Relaxed point defects in Cs2SmYS4 (Pmma)

Each is one defect in a periodic cell, named by the atoms that it adds and removes. Nearby atoms may have rearranged, and its site needn't be the most stable one. Unless it was free, the lattice is the bulk crystal's, which may come from another functional.

S in place of one Cs atom (Cs15S33Sm8Y8, charge +1), relaxed in r2SCAN:
64
Lattice="0 8.2587 -7.1529 0 -8.2587 -7.1529 -16.1216 0 0" pbc="T T T"
Sm -16.056 0.023 -14.233
S -6.558 0.004 -11.903
Cs -11.977 0.055 -11.855
S -1.318 -0.017 -11.777
Y -0.052 -2.282 -10.839
Y -0.065 2.257 -10.789
Y -8.038 -2.054 -10.732
Y -8.056 2.07 -10.72
S -14.639 -4.17 -9.619
S -9.513 -4.127 -9.583
S -9.488 -0.007 -9.588
Cs -4.068 0.005 -9.566
S -9.465 4.14 -9.583
S -14.716 4.229 -9.629
Cs -4.087 4.164 -9.558
Cs -4.085 -4.137 -9.55
S -14.483 0.385 -9.4
S -1.431 -2.072 -8.456
S -6.548 -6.188 -8.374
S -6.543 -2.061 -8.387
S -6.548 2.063 -8.384
S -1.491 2.091 -8.406
Cs -12.015 6.052 -8.354
S -6.536 6.204 -8.369
S -1.493 6.298 -8.395
Cs -12.005 -6.197 -8.342
S -1.488 -6.188 -8.315
Cs -11.985 -2.03 -8.349
S -13.286 1.268 -7.926
Sm -0.061 4.242 -7.323
Sm -8.042 -4.121 -7.161
Sm -8.079 0.009 -7.17
Sm -8.064 4.124 -7.169
Sm -16.068 -4.102 -7.14
Sm -0.136 -0.052 -7.144
S -14.445 2.079 -6.38
S -14.661 -1.995 -5.97
Cs -4.105 -2.04 -5.988
Cs -4.105 2.074 -5.986
S -9.52 -6.188 -5.937
Cs -4.071 -6.211 -5.937
S -14.621 -6.148 -5.905
S -9.53 -2.079 -5.923
S -9.496 2.067 -5.919
S -14.63 6.17 -5.912
S -9.529 6.207 -5.929
Cs -4.071 6.208 -5.946
Cs -11.971 4.093 -4.851
S -6.553 -4.13 -4.756
S -1.505 -4.04 -4.799
Cs -11.997 0.011 -4.81
S -1.393 3.999 -4.805
S -6.568 0.002 -4.748
S -1.46 0.083 -4.747
S -6.555 4.136 -4.745
Cs -12.023 -4.174 -4.637
Y -8.036 -2.071 -3.575
Y -16.119 -1.997 -3.605
Y -8.041 2.064 -3.589
Y -0.073 2.013 -3.369
S -14.64 0.033 -2.415
S -9.516 -0.007 -2.421
Cs -4.097 0.023 -2.401
Sm -8.045 -0.001 -0.01

S in place of one Cs atom (Cs15S33Sm8Y8, charge +3), loosely relaxed in r2SCAN:
64
Lattice="0 8.2587 -7.1529 0 -8.2587 -7.1529 -16.1216 0 0" pbc="T T T"
Sm -8.016 0 -14.236
S -1.444 0.002 -11.856
S -6.639 0.001 -11.759
S -13.367 0.005 -11.615
S -11.446 0.009 -11.471
Y -7.84 -2.305 -10.852
Y -7.84 2.307 -10.852
Y -0.095 -2.181 -10.788
Y -0.098 2.185 -10.785
S -14.455 0.005 -9.801
S -14.61 -4.088 -9.567
S -9.47 -4.104 -9.582
S -14.61 4.091 -9.567
S -9.473 4.103 -9.582
Cs -3.981 -4.12 -9.485
Cs -3.999 0 -9.53
Cs -3.982 4.12 -9.487
S -1.43 -6.156 -8.357
Cs -12.026 -2.067 -8.372
S -6.628 -1.98 -8.412
S -1.386 -1.991 -8.384
S -6.624 1.978 -8.415
S -1.385 1.993 -8.381
Cs -12.028 2.075 -8.369
S -1.435 6.16 -8.362
S -6.541 -6.18 -8.336
S -6.541 6.18 -8.334
Cs -12.033 -6.246 -8.199
Cs -12.034 6.248 -8.198
Sm -16.086 -4.054 -7.175
Sm -8.021 -4.076 -7.179
Sm -16.087 4.064 -7.176
Sm -8.021 4.072 -7.182
Sm -7.869 0.003 -6.864
Sm -0.015 0 -6.924
Cs -3.957 -2.03 -5.987
Cs -3.959 2.031 -5.988
S -14.649 -6.185 -5.892
Cs -3.988 -6.21 -5.944
S -9.43 -6.148 -5.862
S -14.571 -2.046 -5.924
S -9.486 -2.014 -5.914
S -9.49 2.015 -5.913
S -14.576 2.051 -5.926
S -9.428 6.146 -5.863
S -14.652 6.184 -5.896
Cs -3.989 6.211 -5.944
S -6.467 -4.014 -4.764
S -6.469 4.015 -4.763
Cs -12.031 4.2 -4.75
Cs -12.029 -4.195 -4.749
S -1.461 -4.065 -4.749
Cs -12.042 0.002 -4.691
S -1.431 0.002 -4.668
S -1.461 4.067 -4.747
S -6.485 -0.002 -4.616
Y -16.034 -2.069 -3.518
Y -8.039 -2.042 -3.481
Y -8.04 2.037 -3.484
Y -16.033 2.072 -3.517
S -14.611 0.001 -2.364
S -9.484 -0.001 -2.353
Cs -3.975 0.002 -2.309
Sm -0.031 -0.002 -0.018

S in place of one Cs atom (Cs15S33Sm8Y8, charge -1), loosely relaxed in r2SCAN:
64
Lattice="0 8.2587 -7.1529 0 -8.2587 -7.1529 -16.1216 0 0" pbc="T T T"
S -6.541 0.009 -11.898
S -1.432 0.029 -11.866
Cs -12.038 0.086 -11.722
Y -0.078 -2.188 -10.782
Y -0.075 2.257 -10.797
Y -8.009 -2.057 -10.719
Y -8.034 2.064 -10.705
S -14.814 0.052 -9.884
S -14.655 -4.099 -9.577
S -9.471 -4.147 -9.58
S -9.43 -0.026 -9.563
S -9.449 4.138 -9.565
S -14.727 4.221 -9.609
Cs -4.023 -4.119 -9.509
Cs -3.986 0.019 -9.536
Cs -4.023 4.173 -9.527
S -13.484 0.748 -8.455
Cs -12.067 -6.213 -8.35
S -6.535 -6.201 -8.366
S -6.523 -2.066 -8.361
S -1.447 -2.006 -8.393
S -6.518 2.073 -8.375
S -1.448 2.106 -8.397
S -6.532 6.219 -8.359
S -1.495 6.263 -8.368
S -1.496 -6.165 -8.332
Cs -11.986 -2.18 -8.324
Cs -12.07 6.084 -8.348
Sm -8.052 -8.252 -7.15
Sm -16.112 -4.063 -7.174
Sm -15.914 0.103 -7.191
Sm -16.097 4.17 -7.177
Sm -16.09 -8.224 -7.134
Sm -8.021 -4.131 -7.144
Sm -8.041 0.018 -7.149
Sm -8.04 4.125 -7.149
Cs -4.004 -2.002 -5.991
Cs -4.008 2.061 -5.991
Cs -4.025 6.234 -5.964
S -9.523 -6.182 -5.916
Cs -4.027 -6.189 -5.95
S -14.631 -6.121 -5.938
S -14.618 -2.063 -5.911
S -9.501 -2.075 -5.913
S -9.464 2.078 -5.908
S -14.624 6.219 -5.922
S -9.516 6.205 -5.913
S -14.708 2.222 -5.769
Cs -12.091 0.102 -4.971
Cs -12.057 4.099 -4.855
S -1.54 -4.032 -4.784
S -1.447 0.05 -4.784
S -1.552 4.134 -4.753
S -6.534 -4.126 -4.737
S -6.534 -0.008 -4.725
S -6.521 4.137 -4.733
Cs -12.074 -4.172 -4.597
Y -8.027 -2.068 -3.561
Y -0.004 -1.981 -3.592
Y -8.015 2.059 -3.587
Y -0.032 2.071 -3.552
S -14.632 0.034 -2.418
S -9.517 -0.001 -2.428
Cs -4.002 0.033 -2.403

S in place of one Cs atom (Cs15S33Sm8Y8, charge -3), loosely relaxed in r2SCAN:
64
Lattice="0 8.2587 -7.1529 0 -8.2587 -7.1529 -16.1216 0 0" pbc="T T T"
S -6.513 0.002 -11.955
S -1.553 0 -11.955
Cs -12.094 0.206 -11.508
Y -7.989 -2.09 -10.754
Y -0.074 -2.09 -10.755
Y -7.992 2.069 -10.73
Y -0.071 2.064 -10.733
S -14.683 -4.124 -9.599
S -9.509 -4.117 -9.6
S -14.911 -0.049 -9.637
S -9.275 -0.047 -9.64
Cs -4.032 -0.043 -9.571
S -14.885 4.171 -9.608
S -9.307 4.17 -9.608
Cs -4.033 4.175 -9.574
Cs -4.032 -4.151 -9.505
Cs -12.091 -6.189 -8.373
S -6.517 -2.097 -8.363
S -1.547 -2.097 -8.366
Cs -12.092 -1.642 -8.355
S -6.468 2.069 -8.392
S -1.593 2.066 -8.393
S -6.504 6.242 -8.371
S -1.556 6.236 -8.375
S -6.532 -6.192 -8.335
S -1.523 -6.191 -8.336
Cs -12.093 5.771 -8.344
S -12.094 1.888 -8.208
Sm -16.112 -4.112 -7.161
Sm -8.075 -4.117 -7.165
Sm -8.05 0.026 -7.176
Sm -0.012 0.022 -7.17
Sm -8.012 4.127 -7.165
Sm -0.051 4.123 -7.161
Cs -4.031 -6.186 -5.969
Cs -4.031 -2.056 -5.979
Cs -4.031 2.057 -5.968
Cs -4.031 6.198 -5.985
S -14.665 -6.193 -5.924
S -9.522 -6.191 -5.919
S -14.666 -2.062 -5.918
S -9.512 -2.06 -5.917
S -14.895 2.086 -5.855
S -9.285 2.088 -5.852
S -14.671 6.189 -5.925
S -9.513 6.192 -5.925
Cs -12.093 0.228 -5.125
Cs -12.093 3.91 -5.113
S -6.518 -4.118 -4.796
S -1.546 -4.121 -4.791
S -6.5 -0.003 -4.733
S -1.572 -0.006 -4.734
S -6.47 4.134 -4.731
S -1.594 4.134 -4.728
Cs -12.094 -4.306 -4.398
Y -8.001 -2.043 -3.589
Y -0.062 -2.04 -3.596
Y -0.073 2.065 -3.555
Y -7.992 2.072 -3.546
S -14.675 -0.005 -2.443
S -9.511 -0.005 -2.448
Cs -4.031 0.036 -2.368
Sm -16.111 -0.011 -0.01
Sm -8.076 -0.005 -0.013

S in place of one Cs atom (Cs15S33Sm8Y8, charge +2, atomic moments summing to 0.7 μB), loosely relaxed in r2SCAN:
64
Lattice="0 8.2587 -7.1529 0 -8.2587 -7.1529 -16.1216 0 0" pbc="T T T"
Sm -16.117 -0.001 -14.296
Sm -8.038 0.003 -14.293
S -1.433 0.001 -11.854
S -6.677 0.001 -11.811
S -12.822 0 -11.195
Y -7.912 -2.29 -10.917
Y -7.911 2.293 -10.917
Y -0.047 -2.171 -10.82
Y -0.047 2.173 -10.819
S -10.993 0 -10.449
S -14.366 0.001 -9.775
S -14.641 -4.122 -9.576
S -9.483 -4.119 -9.623
Cs -3.999 0.001 -9.567
S -14.639 4.123 -9.575
S -9.483 4.121 -9.622
Cs -3.985 -4.093 -9.514
Cs -3.985 4.095 -9.513
S -6.655 -1.968 -8.48
S -6.651 1.97 -8.483
S -6.528 -6.179 -8.393
S -1.472 -6.168 -8.368
S -1.375 -1.977 -8.411
S -1.373 1.979 -8.409
S -6.531 6.18 -8.39
S -1.476 6.17 -8.37
Cs -12.074 -6.267 -8.235
Cs -12.11 -2.263 -8.183
Cs -12.109 2.263 -8.184
Cs -12.075 6.269 -8.235
Sm -16.103 -4.096 -7.168
Sm -8.025 -4.088 -7.227
Sm -16.103 4.102 -7.168
Sm -8.025 4.084 -7.226
Sm -0.013 -0.001 -6.95
Sm -7.904 0.005 -6.927
Cs -3.995 -6.232 -5.963
S -9.446 -6.133 -5.967
Cs -3.962 -2.044 -6.03
Cs -3.963 2.046 -6.03
S -9.443 6.135 -5.97
Cs -3.994 6.234 -5.963
S -14.675 -6.176 -5.935
S -14.614 -2.057 -5.886
S -9.485 -2.024 -5.935
S -9.491 2.027 -5.932
S -14.616 2.06 -5.89
S -14.672 6.178 -5.933
S -1.492 -4.088 -4.751
S -6.48 -4.036 -4.8
S -6.479 4.04 -4.799
S -1.492 4.09 -4.751
Cs -12.065 -4.295 -4.733
Cs -12.062 0.001 -4.722
S -6.492 0.001 -4.689
S -1.465 0 -4.703
Cs -12.064 4.297 -4.733
Y -16.083 -2.071 -3.523
Y -8.038 -2.044 -3.534
Y -8.038 2.047 -3.535
Y -16.084 2.072 -3.524
S -14.644 0.002 -2.397
S -9.486 0.002 -2.416
Cs -3.982 0.002 -2.352

S in place of one Cs atom (Cs15S33Sm8Y8, charge -2, atomic moments summing to 0.6 μB), relaxed in r2SCAN:
64
Lattice="0 8.2587 -7.1529 0 -8.2587 -7.1529 -16.1216 0 0" pbc="T T T"
S -6.531 -0.002 -11.938
S -1.527 -0.003 -11.94
Cs -12.091 0.139 -11.616
Y -8.016 -2.071 -10.746
Y -0.048 -2.075 -10.739
Y -8.007 2.068 -10.741
Y -0.057 2.068 -10.733
S -14.656 -4.119 -9.601
S -9.52 -4.117 -9.598
S -14.839 -0.023 -9.603
S -9.342 -0.023 -9.599
Cs -4.033 -0.029 -9.566
S -14.822 4.154 -9.597
S -9.357 4.154 -9.594
Cs -4.032 4.164 -9.567
Cs -4.031 -4.151 -9.522
Cs -12.092 -6.19 -8.361
S -6.555 -6.191 -8.361
S -1.507 -6.192 -8.354
S -6.53 -2.098 -8.373
S -1.544 -2.095 -8.374
Cs -12.094 -1.772 -8.36
S -6.497 2.07 -8.394
S -1.568 2.069 -8.387
Cs -12.093 5.891 -8.355
S -6.528 6.234 -8.374
S -1.544 6.23 -8.374
S -12.093 1.965 -8.247
Sm -16.108 -4.116 -7.168
Sm -8.077 -4.125 -7.16
Sm -8.026 0.009 -7.16
Sm -0.035 0.002 -7.165
Sm -8.022 4.13 -7.159
Sm -0.04 4.133 -7.164
Cs -4.033 -6.189 -5.972
Cs -4.032 -2.059 -5.976
Cs -4.033 2.067 -5.966
Cs -4.032 6.196 -5.977
S -14.658 -6.191 -5.923
S -9.538 -6.19 -5.922
S -14.659 -2.062 -5.918
S -9.525 -2.061 -5.925
S -14.828 2.069 -5.897
S -9.364 2.071 -5.895
S -14.657 6.195 -5.919
S -9.53 6.196 -5.926
Cs -12.094 0.156 -5.01
Cs -12.095 3.962 -5.026
S -6.532 -4.119 -4.782
S -1.527 -4.121 -4.785
S -6.515 -0.004 -4.725
S -1.545 -0.004 -4.728
S -6.51 4.137 -4.726
S -1.551 4.136 -4.73
Cs -12.092 -4.256 -4.484
Y -8.02 -2.054 -3.588
Y -0.045 -2.054 -3.583
Y -8.021 2.067 -3.572
Y -0.043 2.068 -3.568
S -14.655 -0.006 -2.448
S -9.525 -0.006 -2.443
Cs -4.031 0.029 -2.371
Sm -16.106 -0.008 -0.015
Sm -8.079 0.001 -0.007

S in place of one Sm atom (Cs16S33Sm7Y8, charge +1), relaxed in r2SCAN:
64
Lattice="0 8.2587 -7.1529 0 -8.2587 -7.1529 -16.1216 0 0" pbc="T T T"
Sm -8.105 -0.004 -14.287
S -0.496 -0.003 -14.278
S -1.378 0.003 -12.351
Cs -12.165 0 -11.94
S -6.592 0 -11.882
Y -16.025 -2.213 -10.725
Y -8.084 -2.071 -10.72
Y -8.085 2.071 -10.721
Y -16.027 2.217 -10.72
S -9.536 -4.139 -9.551
S -14.741 0.001 -9.616
S -9.541 0 -9.565
Cs -4.063 0 -9.591
S -14.689 -4.22 -9.512
Cs -4.075 -4.196 -9.512
S -9.535 4.137 -9.547
S -14.686 4.222 -9.509
Cs -4.074 4.195 -9.511
S -6.579 -6.208 -8.362
Cs -12.081 -2.066 -8.379
S -6.551 -2.072 -8.387
S -1.509 -2.126 -8.426
Cs -12.081 2.066 -8.38
S -6.553 2.071 -8.388
S -1.516 2.131 -8.426
S -6.574 6.206 -8.363
Cs -12.141 -6.241 -8.286
Cs -12.141 6.243 -8.286
S -1.367 -6.586 -8.119
S -1.371 6.588 -8.116
Sm -8.051 -0.001 -7.158
Sm -0.081 0.007 -7.243
Sm -8.074 -4.132 -7.142
Sm -8.072 4.134 -7.141
Sm -16.041 -4.131 -7.036
Sm -16.044 4.129 -7.036
Cs -4.047 -2.053 -5.964
S -14.651 -2.01 -5.982
S -14.645 2.017 -5.981
Cs -4.047 2.054 -5.965
S -9.562 -6.186 -5.91
Cs -4.137 -6.151 -5.919
S -9.532 -2.06 -5.937
S -9.534 2.062 -5.94
S -9.564 6.183 -5.907
Cs -4.138 6.15 -5.92
S -14.576 -6.025 -5.798
S -14.579 6.03 -5.805
Cs -12.041 0 -4.812
S -6.587 -4.121 -4.714
S -1.475 -4.055 -4.68
Cs -12.052 -4.041 -4.713
S -6.591 -0.002 -4.728
S -1.495 -0.002 -4.724
Cs -12.054 4.047 -4.715
S -6.587 4.121 -4.713
S -1.476 4.058 -4.677
Y -8.079 -2.058 -3.566
Y -16.009 -1.946 -3.632
Y -16.011 1.945 -3.634
Y -8.079 2.056 -3.57
S -14.573 0.002 -2.553
S -9.543 0 -2.41
Cs -4.132 0 -2.406

S in place of one Sm atom (Cs16S33Sm7Y8, charge -1), relaxed in r2SCAN:
64
Lattice="0 8.2587 -7.1529 0 -8.2587 -7.1529 -16.1216 0 0" pbc="T T T"
Cs -12.191 -0.014 -11.956
S -1.503 0.251 -11.992
S -6.594 -0.007 -11.881
Y -16.004 -2.186 -10.739
Y -8.059 -2.075 -10.722
Y -8.08 2.062 -10.723
Y -15.986 2.203 -10.73
S -9.52 -4.149 -9.562
S -14.66 -0.012 -9.592
S -9.531 -0.009 -9.563
Cs -4.023 -0.027 -9.551
Cs -4.026 4.016 -9.615
S -14.648 -4.201 -9.533
Cs -4.022 -4.165 -9.522
S -9.513 4.14 -9.54
S -14.582 4.196 -9.502
S -1.605 5.927 -8.552
S -6.572 -6.208 -8.371
Cs -12.09 -2.088 -8.372
S -6.547 -2.086 -8.377
S -1.471 -2.108 -8.409
S -1.473 2.033 -8.424
Cs -12.094 2.072 -8.367
S -6.563 2.052 -8.385
S -6.555 6.195 -8.371
Cs -12.188 -6.259 -8.288
Cs -12.201 6.277 -8.269
S -1.525 -6.238 -8.09
Sm -8.027 -0.007 -7.154
Sm -0.017 0 -7.205
Sm -8.068 -4.143 -7.148
Sm -8.035 4.134 -7.144
Sm -0.001 4.211 -7.144
Sm -8.08 8.249 -7.147
S -1.336 -8.065 -6.992
Sm -15.983 -4.113 -7.022
S -14.639 2.038 -5.98
Cs -3.989 2.085 -5.976
Cs -3.953 6.221 -6.002
S -9.558 -6.196 -5.913
Cs -4.131 -6.133 -5.918
S -9.509 -2.055 -5.937
Cs -3.978 -2.071 -5.933
S -14.608 -2.004 -5.949
S -9.502 2.057 -5.938
S -9.541 6.176 -5.91
S -14.477 -5.975 -5.769
S -14.563 6.01 -5.791
Cs -12.07 0.009 -4.835
S -6.615 -4.121 -4.728
S -1.437 -4.1 -4.749
Cs -12.048 -3.986 -4.683
S -6.554 -0.003 -4.727
S -1.491 0.025 -4.735
Cs -12.076 4.021 -4.722
S -6.562 4.131 -4.719
S -1.474 4.094 -4.675
Y -8.049 -2.053 -3.56
Y -15.996 1.961 -3.644
Y -8.043 2.051 -3.573
Y -16.094 -2 -3.511
S -14.568 0.016 -2.59
S -9.53 0.001 -2.42
Cs -3.971 -0.033 -2.341

S in place of one Sm atom (Cs16S33Sm7Y8, charge -3), relaxed in r2SCAN:
64
Lattice="0 8.2587 -7.1529 0 -8.2587 -7.1529 -16.1216 0 0" pbc="T T T"
Sm -8.042 -0.003 -14.3
S -0.633 0.055 -12.751
Cs -12.226 0.003 -12.006
S -6.58 0 -11.858
S -1.991 -0.048 -11.202
Y -16.087 -2.009 -10.9
Y -16.093 2.013 -10.887
Y -8.075 -2.062 -10.724
Y -8.074 2.063 -10.726
S -9.511 -4.154 -9.562
S -14.633 -4.133 -9.63
Cs -3.95 -3.955 -9.645
S -14.625 -0.001 -9.615
S -9.557 0.001 -9.571
Cs -3.955 3.965 -9.64
S -14.63 4.139 -9.631
S -9.513 4.153 -9.564
Cs -4.166 0.006 -9.126
S -1.601 -5.986 -8.61
S -1.597 5.995 -8.599
Cs -12.253 -6.267 -8.355
S -6.556 -6.196 -8.378
Cs -12.179 -2.115 -8.397
S -6.619 -2.083 -8.356
Cs -12.18 2.115 -8.4
S -6.625 2.086 -8.352
S -1.465 2.083 -8.36
S -6.553 6.196 -8.383
Cs -12.252 6.273 -8.354
S -1.466 -2.082 -8.347
Sm -16.09 -4.228 -7.219
Sm -0.013 -0.002 -7.204
Sm -16.088 4.224 -7.222
Sm -8.061 -4.149 -7.147
Sm -8.084 -0.003 -7.143
Sm -8.067 4.156 -7.147
Cs -3.826 -6.304 -6.077
Cs -3.856 6.272 -6.089
S -14.638 -2.045 -6.007
S -14.634 2.044 -6.008
S -9.539 -6.205 -5.925
S -14.368 -5.89 -5.853
Cs -3.927 -2.16 -5.917
S -9.519 -2.062 -5.923
S -9.515 2.062 -5.926
Cs -3.924 2.156 -5.915
S -14.374 5.892 -5.852
S -9.546 6.207 -5.92
Cs -12.151 0 -4.885
S -1.475 -4.21 -4.82
S -1.519 0.001 -4.802
S -1.469 4.212 -4.829
S -6.588 -4.159 -4.744
Cs -12.098 -3.947 -4.701
S -6.557 0.001 -4.749
Cs -12.097 3.949 -4.7
S -6.589 4.157 -4.745
Y -8.027 -2.065 -3.575
Y -16.112 -2.033 -3.578
Y -16.11 2.037 -3.581
Y -8.026 2.065 -3.575
S -14.584 0.002 -2.668
S -9.493 0.002 -2.428
Cs -3.87 0.001 -2.384

S in place of one Sm atom (Cs16S33Sm7Y8, charge -2, atomic moments summing to 0.6 μB), relaxed in r2SCAN:
64
Lattice="0 8.2587 -7.1529 0 -8.2587 -7.1529 -16.1216 0 0" pbc="T T T"
S -0.196 0.011 -12.769
Cs -12.173 0.001 -11.948
S -6.59 0 -11.891
S -1.829 -0.005 -11.516
Y -16.044 -2.065 -10.769
Y -16.043 2.065 -10.768
Y -8.077 -2.063 -10.736
Y -8.077 2.063 -10.736
S -14.623 -4.14 -9.585
S -9.528 -4.146 -9.58
Cs -3.993 -4.007 -9.632
S -9.554 0.001 -9.582
Cs -3.993 4.009 -9.632
S -14.623 4.141 -9.584
S -9.527 4.146 -9.58
S -14.603 -0.001 -9.539
Cs -4.118 0 -9.353
S -1.605 -6.004 -8.542
S -1.605 6.005 -8.541
Cs -12.221 -6.264 -8.358
S -6.577 -6.192 -8.397
Cs -12.142 -2.109 -8.359
S -6.596 -2.069 -8.376
S -1.477 -2.049 -8.386
S -1.478 2.05 -8.387
Cs -12.143 2.109 -8.36
S -6.598 2.07 -8.375
S -6.575 6.193 -8.399
Cs -12.221 6.265 -8.357
Sm -0.029 -4.202 -7.199
Sm -8.07 -4.137 -7.17
Sm -8.07 -0.001 -7.163
Sm 0.001 0.001 -7.15
Sm -8.07 4.141 -7.17
Sm -0.029 4.202 -7.199
Cs -3.962 -6.203 -6.083
Cs -3.965 6.2 -6.084
S -14.658 -2.07 -5.975
S -14.657 2.071 -5.974
S -9.55 -6.196 -5.935
S -9.528 -2.059 -5.942
Cs -3.962 -2.12 -5.94
S -9.527 2.06 -5.943
Cs -3.961 2.12 -5.939
S -9.552 6.197 -5.934
S -14.435 -5.936 -5.831
S -14.438 5.939 -5.83
Cs -12.15 0 -4.881
S -6.602 -4.15 -4.762
S -1.473 -4.216 -4.782
S -6.567 0.001 -4.759
S -1.522 0 -4.774
S -6.603 4.15 -4.761
S -1.473 4.216 -4.782
Cs -12.086 -3.988 -4.717
Cs -12.087 3.991 -4.717
Y -8.044 -2.061 -3.592
Y -8.044 2.061 -3.592
Y -0.004 -2.024 -3.539
Y -0.004 2.026 -3.54
S -14.59 0.001 -2.638
S -9.523 0 -2.45
Cs -3.906 0.001 -2.372
Sm -8.067 -0.001 -0.022

S in place of one Y atom (Cs16S33Sm8Y7, charge +1), loosely relaxed in r2SCAN:
64
Lattice="0 8.2587 -7.1529 0 -8.2587 -7.1529 -16.1216 0 0" pbc="T T T"
Cs -12.08 0.029 -11.919
S -6.587 0.01 -11.874
S -1.34 0.198 -11.621
Y -0.044 -2.278 -10.693
Y -8.073 -2.06 -10.721
Y -8.077 2.08 -10.723
S -0.172 1.483 -10.426
S -14.842 0.144 -9.662
S -14.662 -4.131 -9.572
S -9.543 -4.115 -9.572
S -9.558 0.009 -9.566
S -9.545 4.137 -9.557
Cs -4.03 4.126 -9.558
Cs -4.052 -4.147 -9.508
Cs -4.148 -0.04 -9.508
S -14.559 4.278 -9.452
S -1.333 1.914 -8.7
Cs -12.059 -6.184 -8.407
S -6.567 -6.19 -8.37
S -1.496 -6.228 -8.365
S -6.596 -2.062 -8.37
S -1.471 -2.073 -8.387
Cs -12.089 2.105 -8.355
S -6.572 2.063 -8.374
S -6.564 6.188 -8.363
Cs -12.035 -2.069 -8.346
S -1.492 6.197 -8.308
Cs -12.054 6.279 -8.317
Sm -8.06 -8.249 -7.151
Sm -8.073 4.132 -7.15
Sm -15.996 4.216 -7.184
Sm -8.071 -4.136 -7.145
Sm -8.087 0.006 -7.144
Sm -0.02 -4.214 -7.028
Sm -0.029 -0.124 -6.978
S -14.541 -6.24 -6.08
Cs -4.065 -2.042 -5.972
S -14.686 2.027 -5.957
Cs -4.119 2.067 -5.973
S -9.553 -6.198 -5.921
Cs -4.04 -6.155 -5.933
S -14.616 -2.077 -5.927
S -9.563 -2.069 -5.923
S -9.562 2.071 -5.92
S -9.546 6.202 -5.915
Cs -4.093 6.231 -5.943
S -14.669 6.218 -5.843
S -1.556 -4.018 -4.77
Cs -12.081 4.118 -4.781
S -1.515 4.117 -4.785
Cs -12.139 -4.168 -4.73
S -6.592 -4.126 -4.73
Cs -12.077 -0.005 -4.748
S -6.598 0.009 -4.734
S -1.519 0.027 -4.735
S -6.575 4.142 -4.735
Y -8.066 -2.068 -3.567
Y -0.018 2.042 -3.58
Y -8.062 2.074 -3.569
Y -0.022 -2.18 -3.53
S -14.67 0.014 -2.466
S -9.513 0.007 -2.421
Cs -4.047 -0.015 -2.378
Sm -15.993 0.066 -0.082

S in place of one Y atom (Cs16S33Sm8Y7, charge -1), loosely relaxed in r2SCAN:
64
Lattice="0 8.2587 -7.1529 0 -8.2587 -7.1529 -16.1216 0 0" pbc="T T T"
S -1.669 -0.323 -12.17
S -6.572 0.01 -11.899
Cs -12.145 0.098 -11.882
Y -0.162 -2.1 -10.765
Y -8.054 -2.037 -10.736
Y -8.053 2.079 -10.745
S -0.539 1.153 -9.891
S -14.689 -4.057 -9.614
S -9.526 -4.094 -9.584
S -9.546 0.024 -9.578
Cs -3.957 0.01 -9.605
S -9.538 4.14 -9.579
Cs -3.948 4.103 -9.596
Cs -4.017 -4.129 -9.542
S -14.83 0.134 -9.501
S -14.457 4.357 -9.399
Cs -12.105 -6.15 -8.491
S -6.562 -6.179 -8.387
S -1.501 -6.192 -8.39
S -1.513 -2.086 -8.356
Cs -12.118 -2.042 -8.37
S -6.571 -2.037 -8.395
Cs -12.119 2.124 -8.359
S -6.556 2.073 -8.39
S -1.457 6.134 -8.384
S -6.586 6.186 -8.409
Cs -12.072 6.379 -8.277
S -1.414 2.071 -8.165
Sm -8.04 -8.244 -7.162
Sm -8.053 -4.119 -7.165
Sm -8.067 0.016 -7.167
Sm -8.071 4.136 -7.171
Sm -15.935 4.239 -7.15
Sm -16.078 -8.209 -7.134
Sm -16.117 -4.205 -7.05
Sm -0.051 -0.13 -6.962
S -14.484 -6.212 -6.184
Cs -4.07 6.036 -6.072
S -9.556 -2.061 -5.952
Cs -4.043 -1.994 -5.992
S -9.539 -6.188 -5.948
Cs -3.92 -6.18 -5.932
S -14.576 -2.087 -5.921
S -14.604 2.016 -5.931
Cs -4.067 2.039 -5.924
S -9.558 2.075 -5.937
S -9.533 6.216 -5.92
S -14.584 6.254 -5.81
S -1.572 -3.924 -4.827
Cs -12.101 4.143 -4.779
S -1.485 4.066 -4.78
Cs -12.171 -4.177 -4.731
S -6.588 -4.116 -4.746
Cs -12.099 -0.028 -4.746
S -6.603 0.015 -4.739
S -1.503 0.016 -4.658
S -6.607 4.134 -4.741
Y -8.069 -2.062 -3.59
Y -16.1 2.071 -3.559
Y -8.059 2.08 -3.583
Y -16.097 -2.17 -3.522
S -14.661 0.02 -2.464
S -9.501 0.021 -2.434
Cs -3.997 -0.031 -2.335
